Relaxed structures: P42/mnm IrO2(110) on P-421m BaS3(001)

5 cells of IrO2(110) on 2 of BaS3(001), with [1-11] along [100]; the film is strained by −2.8% and −2.8% in the plane and +1.2% along its normal. The learned potential PET-MAD placed the film on the substrate, for up to three pairs of terminations. DFT then relaxed up to 6 Å on each side of the interface, with the rest of the substrate held and the rest of the film rigid, and the same atoms of each slab alone.

The interface (20 Ba, 40 Ir, 80 O and 60 S atoms), relaxed in r2SCAN+rVV10:
200
Lattice="6.8689 0 0 0 13.7377 0 0 0 48" pbc="T T F"
S 5.651 2.229 7.228
S 1.2 4.654 7.241
S 5.651 9.098 7.228
S 1.2 11.523 7.241
S 6.857 3.437 8.405
S 6.857 10.306 8.405
Ba 6.864 0.014 9.095
Ba 3.431 3.442 9.093
Ba 6.864 6.883 9.095
Ba 3.431 10.311 9.093
S 3.437 0.001 9.964
S 3.437 6.87 9.964
S 2.197 1.24 11.067
S 4.675 5.627 11.063
S 2.197 8.108 11.067
S 4.675 12.496 11.063
S 5.623 2.189 11.329
S 1.236 4.675 11.325
S 5.623 9.058 11.329
S 1.236 11.544 11.325
S 6.867 3.432 12.444
S 6.867 10.301 12.444
Ba 0 0 13.304
Ba 3.434 3.434 13.304
Ba 0 6.869 13.304
Ba 3.434 10.303 13.304
S 3.434 0 14.168
S 3.434 6.869 14.168
S 2.204 1.231 15.291
S 4.665 5.638 15.291
S 2.204 8.1 15.291
S 4.665 12.507 15.291
S 5.638 2.204 15.481
S 1.231 4.665 15.481
S 5.638 9.072 15.481
S 1.231 11.534 15.481
S 0 3.434 16.604
S 0 10.303 16.604
Ba 0 0 17.468
Ba 3.434 3.434 17.468
Ba 0 6.869 17.468
Ba 3.434 10.303 17.468
S 3.434 0 18.332
S 3.434 6.869 18.332
S 2.204 1.231 19.454
S 4.665 5.638 19.454
S 2.204 8.1 19.454
S 4.665 12.507 19.454
S 5.638 2.204 19.645
S 1.231 4.665 19.645
S 5.638 9.072 19.645
S 1.231 11.534 19.645
S 0 3.434 20.768
S 0 10.303 20.768
Ba 0 0 21.632
Ba 3.434 3.434 21.632
Ba 0 6.869 21.632
Ba 3.434 10.303 21.632
S 3.348 6.966 22.415
S 3.525 13.636 22.421
S 2.247 1.171 23.498
S 4.622 5.691 23.493
S 2.161 8.15 23.603
S 4.714 12.45 23.604
S 5.745 2.09 23.762
S 1.118 4.77 23.765
S 1.215 11.599 24.233
S 5.662 8.998 24.253
S -0.001 3.427 24.863
Ba 3.433 3.429 25.216
S 0.012 10.301 25.344
Ba 0.58 0.458 26.195
Ba 6.253 6.375 26.207
Ba 3.417 10.282 26.363
S 3.956 0.215 26.764
S 2.87 6.612 26.768
S 4.486 2.012 27.606
S 2.328 4.814 27.606
S 1.483 7.943 27.588
S 5.348 12.627 27.585
O 1.319 0.666 28.616
O 5.5 6.154 28.617
O 4.168 8.949 28.609
O 2.655 11.609 28.607
O 6.845 3.411 28.665
O 3.705 0.125 29.904
O 5.852 1.172 29.932
Ir 0.658 2.039 29.892
Ir 4.108 2.028 29.858
O 2.348 2.871 29.863
O 4.47 3.949 29.865
Ir 2.71 4.793 29.857
Ir 6.161 4.781 29.893
O 0.967 5.649 29.931
O 3.115 6.695 29.907
Ir 4.801 7.542 29.871
Ir 1.374 7.557 29.867
O 6.477 8.394 29.862
O 1.723 9.461 29.929
Ir 3.411 10.279 29.886
O 5.098 11.098 29.923
O 0.343 12.164 29.862
Ir 2.019 13.016 29.869
Ir 5.446 13.002 29.866
Ir 6.845 10.28 29.981
O 1.356 0.655 31.137
O 5.462 6.163 31.138
O 4.115 8.909 31.144
O 2.704 11.649 31.143
O 6.843 3.41 31.157
O 4.068 2.031 31.882
O 2.745 4.784 31.882
O 1.321 7.511 31.883
O 6.832 10.272 31.912
O 5.49 13.04 31.882
Ir 1.349 0.661 33.107
Ir 4.78 0.663 33.123
O 6.47 1.508 33.12
O 1.718 2.564 33.122
Ir 3.407 3.408 33.125
Ir 6.841 3.407 33.118
O 5.096 4.251 33.118
O 0.342 5.307 33.124
Ir 2.032 6.151 33.123
Ir 5.464 6.154 33.108
O 3.719 7.003 33.117
O 5.836 8.052 33.122
Ir 0.662 8.891 33.13
Ir 4.094 8.902 33.11
O 2.35 9.747 33.112
O 4.462 10.806 33.118
Ir 2.718 11.65 33.11
Ir 6.15 11.662 33.13
O 0.977 12.5 33.114
O 3.093 13.55 33.121
O 4.095 2.035 34.373
O 2.721 4.782 34.373
O 1.347 7.53 34.373
O 6.842 10.277 34.373
O 5.468 13.025 34.373
O 1.341 0.657 35.093
O 6.836 3.405 35.093
O 5.462 6.152 35.093
O 4.088 8.9 35.093
O 2.714 11.647 35.093
O 3.718 0.129 36.338
Ir 0.656 2.032 36.341
Ir 4.091 2.031 36.345
O 2.344 2.877 36.338
Ir 2.718 4.778 36.345
Ir 6.151 4.779 36.341
O 0.97 5.624 36.338
Ir 1.344 7.526 36.345
Ir 4.777 7.527 36.341
O 6.465 8.372 36.338
Ir 3.403 10.274 36.341
Ir 6.839 10.274 36.345
O 5.092 11.119 36.338
Ir 2.03 13.022 36.341
Ir 5.465 13.021 36.345
O 5.837 1.188 36.355
O 4.463 3.935 36.355
O 3.089 6.683 36.355
O 1.716 9.43 36.355
O 0.342 12.178 36.355
O 1.353 0.661 37.563
O 6.848 3.409 37.563
O 5.474 6.156 37.563
O 4.101 8.904 37.563
O 2.727 11.651 37.563
O 4.078 2.023 38.304
O 2.704 4.77 38.304
O 1.33 7.518 38.304
O 6.825 10.266 38.304
O 5.452 13.013 38.304
Ir 1.315 0.642 39.495
Ir 6.81 3.39 39.495
Ir 5.437 6.137 39.495
Ir 4.063 8.885 39.495
Ir 2.689 11.632 39.495
Ir 4.75 0.641 39.589
O 6.445 1.491 39.639
O 1.68 2.542 39.6
Ir 3.377 3.388 39.589
O 5.072 4.239 39.639
O 0.307 5.289 39.6
Ir 2.003 6.136 39.589
O 3.698 6.986 39.639
O 5.802 8.037 39.6
Ir 0.629 8.883 39.589
O 2.324 9.734 39.639
O 4.428 10.784 39.6
Ir 6.124 11.631 39.589
O 0.95 12.481 39.639
O 3.054 13.532 39.6
O 4.043 2.006 40.772
O 2.669 4.753 40.772
O 1.296 7.501 40.772
O 6.791 10.248 40.772
O 5.417 12.996 40.772

The strained slab of P42/mnm IrO2(110) alone (40 Ir and 80 O atoms), relaxed in r2SCAN+rVV10:
120
Lattice="6.8689 0 0 0 13.7377 0 0 0 25.6" pbc="T T F"
O 1.381 0.673 6.726
O 0.008 3.42 6.726
O 5.503 6.168 6.726
O 4.129 8.916 6.726
O 2.755 11.663 6.725
O 3.783 0.158 7.888
Ir 0.717 2.058 7.926
O 2.409 2.905 7.888
Ir 6.212 4.805 7.926
O 1.035 5.653 7.888
Ir 4.838 7.553 7.926
O 6.53 8.4 7.888
Ir 3.464 10.301 7.925
O 5.157 11.148 7.888
Ir 2.09 13.048 7.925
O 5.893 1.209 7.959
Ir 4.155 2.059 8.019
O 4.52 3.957 7.959
Ir 2.782 4.807 8.019
O 3.146 6.704 7.959
Ir 1.408 7.555 8.019
O 1.772 9.452 7.959
Ir 0.034 10.302 8.019
O 0.399 12.199 7.959
Ir 5.529 13.05 8.019
O 1.387 0.676 9.199
O 0.013 3.423 9.199
O 5.508 6.171 9.199
O 4.134 8.92 9.199
O 2.761 11.666 9.199
O 3.966 1.968 9.94
O 2.592 4.715 9.94
O 1.218 7.463 9.94
O 6.714 10.21 9.94
O 5.34 12.958 9.94
O 6.456 1.496 11.125
O 5.083 4.244 11.125
O 3.708 6.991 11.125
O 2.336 9.738 11.124
O 0.961 12.486 11.124
Ir 4.765 0.648 11.182
Ir 1.333 0.65 11.162
O 1.698 2.548 11.208
Ir 3.391 3.396 11.182
Ir 6.829 3.398 11.162
O 0.324 5.296 11.208
Ir 2.017 6.143 11.182
Ir 5.455 6.146 11.162
O 5.82 8.043 11.208
Ir 0.644 8.891 11.182
Ir 4.082 8.893 11.162
O 4.446 10.791 11.207
Ir 2.708 11.641 11.162
Ir 6.139 11.638 11.182
O 3.071 13.539 11.207
O 4.092 2.029 12.434
O 2.718 4.777 12.434
O 1.344 7.524 12.434
O 6.839 10.271 12.434
O 5.465 13.019 12.434
O 1.338 0.652 13.153
O 6.833 3.399 13.153
O 5.459 6.147 13.153
O 4.085 8.894 13.153
O 2.711 11.642 13.153
O 3.715 0.123 14.398
O 5.834 1.182 14.415
Ir 0.653 2.026 14.401
Ir 4.088 2.025 14.405
O 2.341 2.871 14.398
O 4.46 3.93 14.415
Ir 2.715 4.773 14.405
Ir 6.148 4.774 14.401
O 0.967 5.618 14.398
O 3.086 6.677 14.415
Ir 1.341 7.52 14.405
Ir 4.774 7.521 14.401
O 6.462 8.366 14.398
O 1.713 9.425 14.415
Ir 3.401 10.269 14.401
Ir 6.836 10.268 14.405
O 5.089 11.114 14.398
O 0.339 12.172 14.415
Ir 2.027 13.016 14.401
Ir 5.462 13.015 14.405
O 1.35 0.656 15.623
O 6.845 3.403 15.623
O 5.471 6.151 15.623
O 4.098 8.898 15.623
O 2.724 11.646 15.623
O 4.075 2.017 16.364
O 2.701 4.765 16.364
O 1.327 7.512 16.364
O 6.822 10.26 16.364
O 5.449 13.007 16.364
Ir 1.312 0.636 17.555
Ir 4.747 0.635 17.649
Ir 3.374 3.383 17.649
Ir 6.807 3.384 17.555
Ir 2 6.13 17.649
Ir 5.434 6.131 17.555
Ir 0.626 8.878 17.649
Ir 4.06 8.879 17.555
Ir 2.686 11.626 17.555
Ir 6.121 11.625 17.649
O 6.442 1.485 17.699
O 1.677 2.536 17.66
O 5.069 4.233 17.699
O 0.304 5.284 17.66
O 3.695 6.981 17.699
O 5.799 8.031 17.66
O 2.321 9.728 17.699
O 4.425 10.779 17.66
O 0.947 12.476 17.699
O 3.051 13.526 17.66
O 4.04 2 18.832
O 2.666 4.747 18.832
O 1.293 7.495 18.832
O 6.788 10.242 18.832
O 5.414 12.99 18.832
